Relaxed structures from a DFT study of one Y atom on free-standing monolayer 1H-NbS2 with one S vacancy in the upper face

They can include metastable forms and reference structures, such as a clean host or a free molecule. Learned potentials proposed many of the starting structures, and made any amorphous part.

A slab (Nb16S31Y), relaxed in rev-vdW-DF2:
48
Lattice="13.3287 0 0 -6.6643 11.543 0 0 0 17" pbc="T T F"
S 9.937 0.007 6.533
S 13.281 0.036 6.455
S -1.694 2.947 6.532
S 1.667 2.954 6.526
S -4.951 8.624 6.545
S 4.948 8.637 6.527
S -3.27 11.532 6.546
S 0 5.805 6.623
S -1.668 8.669 6.627
S 1.646 8.657 6.621
S 6.662 0.013 6.672
S 4.988 2.915 6.669
S 8.298 2.914 6.653
S -3.336 5.782 6.673
S 3.34 5.777 6.699
S 6.642 5.781 6.671
Nb 1.668 0.953 7.915
Nb 6.681 9.635 7.917
Nb 11.606 1.002 7.986
Nb -0.014 3.839 8.127
Nb 3.341 9.648 8.129
Nb 4.977 0.98 8.201
Nb 8.364 0.987 8.201
Nb 3.289 3.807 8.222
Nb 9.999 3.819 8.201
Nb 6.663 3.858 8.244
Nb -1.641 6.765 8.208
Nb 1.635 6.764 8.219
Nb 5.02 6.809 8.223
Nb 8.312 6.76 8.202
Nb -3.336 9.629 8.162
Nb -0.004 9.596 8.208
S 3.259 0.042 9.74
S 6.673 0.022 9.745
S 10.111 0.019 9.694
S 1.547 2.716 9.694
S 11.713 2.79 9.693
S 9.99 5.767 9.745
S 8.266 8.715 9.743
S 5.093 8.86 9.697
S 4.974 2.895 9.786
S 8.336 2.892 9.784
S -0.008 5.724 9.76
S 3.336 5.779 9.76
S 6.652 5.802 9.785
S -1.712 8.694 9.774
S 1.71 8.703 9.763
Y -5.809 11.059 10.545

A slab (Nb16S31Y), relaxed in rev-vdW-DF2:
48
Lattice="13.3287 0 0 -6.6643 11.543 0 0 0 17" pbc="T T F"
S 3.394 0.004 6.202
S 1.685 2.938 6.186
S 5.019 2.891 6.246
S 6.673 5.755 6.247
S -4.969 8.606 6.203
S 4.965 8.619 6.186
S 6.686 0.021 6.346
S 9.956 0.047 6.307
S 11.604 2.902 6.308
S 9.991 5.747 6.346
S -0.016 5.762 6.261
S 3.335 5.773 6.267
S -1.663 8.658 6.281
S 1.669 8.681 6.261
S 8.332 2.887 6.36
S -0.001 0.003 6.787
Nb 1.872 1.093 7.743
Nb 6.655 9.379 7.745
Nb 3.346 3.835 7.807
Nb 0.024 3.852 7.817
Nb 6.613 3.88 7.826
Nb 1.654 6.744 7.81
Nb 5.018 6.732 7.807
Nb -3.352 9.634 7.803
Nb 3.343 9.6 7.817
Nb 4.982 1.014 7.851
Nb 8.323 0.97 7.921
Nb 11.505 1.055 7.868
Nb 9.987 3.854 7.921
Nb -1.645 6.735 7.855
Nb 8.279 6.726 7.852
Nb 0.011 9.603 7.855
S 3.295 0 9.391
S 1.673 2.883 9.388
S 4.97 2.914 9.414
S -3.341 5.806 9.437
S 0.03 5.773 9.399
S 3.332 5.774 9.355
S 6.628 5.786 9.414
S 1.682 8.634 9.4
S -5.015 8.694 9.391
S -1.693 8.675 9.402
S 5.006 8.657 9.39
S -0.032 11.537 9.437
S -1.524 2.95 9.49
S 8.174 2.978 9.483
S 3.35 11.391 9.491
Y 9.955 1.95 10.814

A slab (Nb16S31Y), relaxed in rev-vdW-DF2:
48
Lattice="13.3287 0 0 -6.6643 11.543 0 0 0 17" pbc="T T F"
S 6.653 11.532 6.447
S 3.382 0.003 6.539
S 9.939 0.003 6.536
S -1.682 2.972 6.549
S -4.981 8.644 6.548
S 4.969 8.642 6.549
S 1.676 2.981 6.556
S 0.003 5.797 6.633
S -1.649 8.667 6.637
S 1.65 8.667 6.628
S 6.662 0.032 6.712
S 5 2.906 6.68
S 8.316 2.906 6.691
S -3.341 5.795 6.687
S 3.334 5.798 6.68
S 6.659 5.771 6.67
Nb 1.644 0.993 7.917
Nb 11.669 0.994 7.931
Nb 6.66 9.607 8.002
Nb -3.354 9.639 8.134
Nb 3.35 9.641 8.139
Nb 4.945 0.986 8.229
Nb 8.405 0.976 8.234
Nb 10.025 3.836 8.218
Nb -0.008 3.867 8.17
Nb 3.32 3.858 8.216
Nb -1.626 6.748 8.22
Nb 1.632 6.76 8.22
Nb 5.016 6.78 8.218
Nb 8.301 6.778 8.214
Nb 0.016 9.597 8.228
Nb 6.655 3.872 8.26
S 3.112 0.017 9.694
S 10.206 0.009 9.71
S 1.652 2.83 9.748
S -5.072 8.786 9.701
S 5.063 8.782 9.706
S 6.66 0.029 9.765
S 11.675 2.824 9.763
S 4.976 2.897 9.8
S 8.34 2.897 9.793
S 0.001 5.744 9.79
S 3.343 5.803 9.765
S 6.66 5.811 9.797
S 9.976 5.8 9.756
S -1.725 8.704 9.762
S 1.721 8.701 9.776
Y 0.007 0.999 10.553

A slab (Nb16S31Y), relaxed in rev-vdW-DF2:
48
Lattice="13.3287 0 0 -6.6643 11.543 0 0 0 17" pbc="T T F"
Y 6.033 11.171 6.66
S 6.672 0.032 6.906
S 4.996 2.894 6.889
S 8.366 2.883 6.878
S 0.01 5.729 6.926
S -3.331 5.786 6.857
S 3.353 5.772 6.909
S 6.666 5.816 6.88
S -1.703 8.702 6.924
S 1.695 8.683 6.946
S 3.234 0.01 6.989
S 1.614 2.809 6.989
S 10.12 0.004 7.103
S 11.783 2.634 7.103
S 5.054 8.769 7.113
S 8.16 8.908 7.106
Nb 6.668 3.858 8.41
Nb 9.996 3.86 8.433
Nb -1.688 6.732 8.449
Nb 8.327 6.743 8.433
Nb 5.012 1.011 8.479
Nb 8.303 0.987 8.497
Nb 3.373 3.845 8.482
Nb 1.687 6.723 8.479
Nb 4.988 6.71 8.501
Nb -0.006 9.662 8.479
Nb 0.025 3.913 8.565
Nb -3.268 9.627 8.561
Nb 3.225 9.568 8.626
Nb 2.009 1.172 8.767
Nb 11.222 1.24 9.137
Nb 6.67 9.108 9.15
S 6.612 11.518 9.174
S 6.651 0.037 10.042
S 5.062 2.931 10.032
S 8.345 2.928 10.009
S 3.343 5.752 10.044
S 6.698 5.775 10.01
S 9.969 5.768 9.989
S -0.005 5.844 10.055
S -1.612 8.633 10.052
S 1.559 8.606 10.087
S 1.698 3.033 10.209
S -3.194 11.516 10.206
S -1.642 3.179 10.311
S 4.748 8.54 10.34
S -4.734 8.552 10.308
S 3.105 11.403 10.332

A slab (Nb16S31Y), relaxed in rev-vdW-DF2:
48
Lattice="13.3287 0 0 -6.6643 11.543 0 0 0 17" pbc="T T F"
Y 0.028 0.732 6.662
S 4.969 2.864 6.88
S 8.359 2.857 6.881
S 0.001 5.736 6.947
S 9.98 5.75 6.91
S 3.352 5.758 6.912
S 6.664 5.773 6.893
S -1.715 8.67 6.926
S 1.719 8.672 6.929
S -0.002 11.536 6.859
S 5.052 8.747 7.002
S 8.276 8.741 6.998
S 3.039 0.025 7.104
S 10.284 0.018 7.105
S -1.599 2.774 7.103
S 1.607 2.788 7.111
Nb 4.998 0.961 8.433
Nb 8.329 0.956 8.437
Nb 6.665 3.841 8.411
Nb 3.357 3.871 8.501
Nb 9.971 3.858 8.499
Nb -1.699 6.719 8.481
Nb 1.693 6.723 8.483
Nb 5.029 6.703 8.486
Nb 8.304 6.699 8.484
Nb -0.001 9.639 8.452
Nb -0.003 3.966 8.625
Nb -3.298 9.563 8.564
Nb 3.296 9.565 8.572
Nb 6.663 9.212 8.792
Nb 2.125 1.217 9.149
Nb 11.214 1.199 9.134
S 0.01 0.058 9.175
S 6.66 0.027 9.991
S 5.018 2.855 10.011
S 8.307 2.855 10.01
S 6.664 5.694 10.034
S 3.362 5.772 10.047
S 9.967 5.765 10.044
S -0.003 5.889 10.089
S -1.61 8.623 10.054
S 1.607 8.626 10.06
S -4.888 8.553 10.218
S 4.889 8.558 10.223
S -1.652 3.148 10.331
S 1.647 3.163 10.338
S -3.099 11.369 10.309
S 3.098 11.381 10.316

A slab (Nb16S31Y), relaxed in rev-vdW-DF2:
48
Lattice="13.3287 0 0 -6.6643 11.543 0 0 0 17" pbc="T T F"
Y -0.003 1.778 6.228
S 1.783 2.969 7.484
S 11.54 2.968 7.484
S -0.001 5.8 7.53
S -3.332 11.535 7.504
S 3.328 11.535 7.502
S 6.662 0.017 7.575
S 5.022 2.906 7.583
S 8.3 2.908 7.586
S 3.374 5.795 7.606
S 6.662 5.785 7.59
S 9.95 5.796 7.608
S 5.009 8.627 7.578
S 8.317 8.628 7.579
S -1.691 8.662 7.572
S 1.688 8.66 7.57
S 6.663 11.398 7.758
Nb 1.769 1.014 9.09
Nb 4.956 0.98 9.118
Nb 8.37 0.974 9.118
Nb 11.556 1.011 9.089
Nb -0.004 3.885 9.072
Nb -1.658 6.718 9.137
Nb 1.66 6.721 9.138
Nb -3.365 9.638 9.129
Nb 0.002 9.606 9.122
Nb 3.363 9.639 9.126
Nb 3.35 3.86 9.16
Nb 6.658 3.89 9.164
Nb 9.975 3.858 9.16
Nb 5.044 6.736 9.19
Nb 8.273 6.736 9.189
Nb 6.662 9.467 9.194
S 3.286 0.018 10.692
S 6.66 0.019 10.657
S 10.039 0.016 10.691
S -1.631 2.853 10.655
S 1.628 2.856 10.656
S 4.996 2.876 10.707
S 8.326 2.877 10.703
S -0.001 5.739 10.681
S -3.334 5.779 10.711
S 3.328 5.776 10.714
S -1.68 8.671 10.685
S 1.679 8.671 10.685
S 6.661 5.758 10.772
S -4.985 8.681 10.758
S 4.981 8.679 10.756

A slab (Nb16S31Y), relaxed in rev-vdW-DF2:
48
Lattice="13.3287 0 0 -6.6643 11.543 0 0 0 17" pbc="T T F"
S 10.63 2.139 5.707
S 3.156 10.34 6.047
Nb 9.342 0.74 7.073
S 5.259 8.47 7.267
Y -0.867 2.833 7.36
S 1.403 8.402 7.449
S -4.807 8.545 7.504
S 3.519 0.114 7.661
S 3.384 5.717 7.683
S 6.762 5.717 7.738
S -1.638 8.579 7.685
S 6.956 0.138 7.815
S 5.114 2.953 7.804
S 1.728 2.993 7.899
S -3.201 5.627 7.889
S 8.388 2.944 8.044
S -0.042 5.516 7.958
S -0.085 0.261 8.14
Nb 3.35 9.398 8.44
Nb 6.838 9.545 8.843
Nb 5.066 6.769 9.149
S 10.25 0.183 9.21
Nb 1.944 0.959 9.242
Nb 1.753 6.735 9.235
Nb 0.014 9.603 9.182
Nb -3.278 9.669 9.181
Nb 8.373 6.783 9.286
Nb 5.101 1.044 9.353
Nb 3.464 3.912 9.383
Nb -1.636 6.806 9.41
Nb 6.669 3.957 9.47
Nb 9.843 4.038 9.701
Nb 8.158 1.193 9.803
S -1.488 2.794 9.95
Nb 0.498 4.142 9.999
S 5.01 8.976 10.326
S 1.925 8.861 10.496
S -5.064 8.835 10.679
S 3.431 5.917 10.829
S -1.631 8.782 10.83
S -3.241 11.51 10.84
S 6.632 5.995 10.871
S 5.036 2.92 10.986
S -0.022 11.43 11.015
S 1.918 2.664 11.105
S -3.346 5.997 11.05
S 0.091 6.126 11.138
S 8.247 3.086 11.293

A slab (Nb16S31Y), relaxed in rev-vdW-DF2:
48
Lattice="13.3287 0 0 -6.6643 11.543 0 0 0 17" pbc="T T F"
S 4.171 10.878 6.153
S 10.739 2.74 6.354
Nb 9.225 0.89 6.921
S 5.314 8.368 7.104
S 1.652 8.549 7.052
S -3.26 5.892 7.16
S 6.811 0.115 7.348
S 8 2.978 7.319
S 3.357 5.662 7.327
S 6.697 5.712 7.306
S -4.841 8.692 7.258
S -1.632 8.704 7.257
S 4.913 2.885 7.425
S 0.051 5.63 7.404
S 3.267 0.062 7.529
Y 12.367 1.179 7.619
S 1.443 2.708 7.6
Nb 3.511 9.467 8.267
Nb 9.853 3.949 8.537
Nb 8.383 6.716 8.819
Nb -1.592 6.784 8.819
Nb 1.758 6.777 8.825
Nb 6.805 9.339 8.836
Nb 0.086 9.606 8.766
Nb 5.052 6.659 8.851
Nb -3.224 9.598 8.939
Nb 5.039 1.021 9.001
Nb 3.336 3.86 9.014
Nb 6.583 3.91 9.009
S 10.15 0.236 9.08
Nb 7.964 1.264 9.323
Nb 0.247 4.08 9.294
Nb 2.017 1.066 9.417
S 11.674 2.811 9.723
S 6.675 11.506 9.808
S 4.952 8.736 10.222
S 1.928 8.856 10.157
S -3.215 5.728 10.29
S -1.513 8.644 10.409
S 3.382 5.86 10.463
S 6.716 5.876 10.484
S -4.915 8.576 10.464
S 5.01 2.92 10.597
S 8.474 3.169 10.554
S 0.13 6.037 10.58
S 0.02 11.362 10.613
S -3.103 11.427 10.724
S 1.8 3.008 10.847

A slab (Nb16S31Y), relaxed in rev-vdW-DF2:
48
Lattice="13.3287 0 0 -6.6643 11.543 0 0 0 17" pbc="T T F"
S -1.663 3.145 6.673
S 1.635 3.162 6.663
S -3.11 11.362 6.694
S 3.084 11.374 6.688
S -4.902 8.546 6.788
S 4.876 8.551 6.782
S -0.016 5.886 6.916
S 1.593 8.621 6.945
S 6.648 0.022 7.014
S 5.006 2.85 6.993
S 8.297 2.85 6.994
S 6.652 5.69 6.971
S 3.348 5.769 6.956
S 9.955 5.76 6.962
S -1.622 8.618 6.95
S -0.002 0.054 7.82
Nb 2.114 1.214 7.848
Nb 11.2 1.195 7.867
Nb 6.649 9.208 8.212
Nb -0.015 3.963 8.378
Nb -3.311 9.556 8.44
Nb 3.282 9.56 8.432
Nb 3.345 3.868 8.502
Nb 9.959 3.853 8.506
Nb -1.712 6.714 8.526
Nb 1.68 6.718 8.523
Nb 5.015 6.697 8.519
Nb 8.291 6.694 8.522
Nb 4.987 0.956 8.572
Nb 8.315 0.953 8.568
Nb 6.653 3.835 8.593
Nb -0.016 9.634 8.553
S 3.023 0.021 9.897
S 10.269 0.014 9.897
S 1.596 2.783 9.889
S 11.72 2.766 9.9
S 5.039 8.743 10.001
S 8.262 8.738 10.005
S 4.956 2.859 10.124
S 8.347 2.852 10.124
S -0.013 5.731 10.058
S 9.967 5.744 10.096
S 3.338 5.753 10.093
S 6.65 5.767 10.112
S -1.729 8.665 10.08
S 1.705 8.667 10.076
S -0.015 11.53 10.147
Y 0.024 0.723 10.337
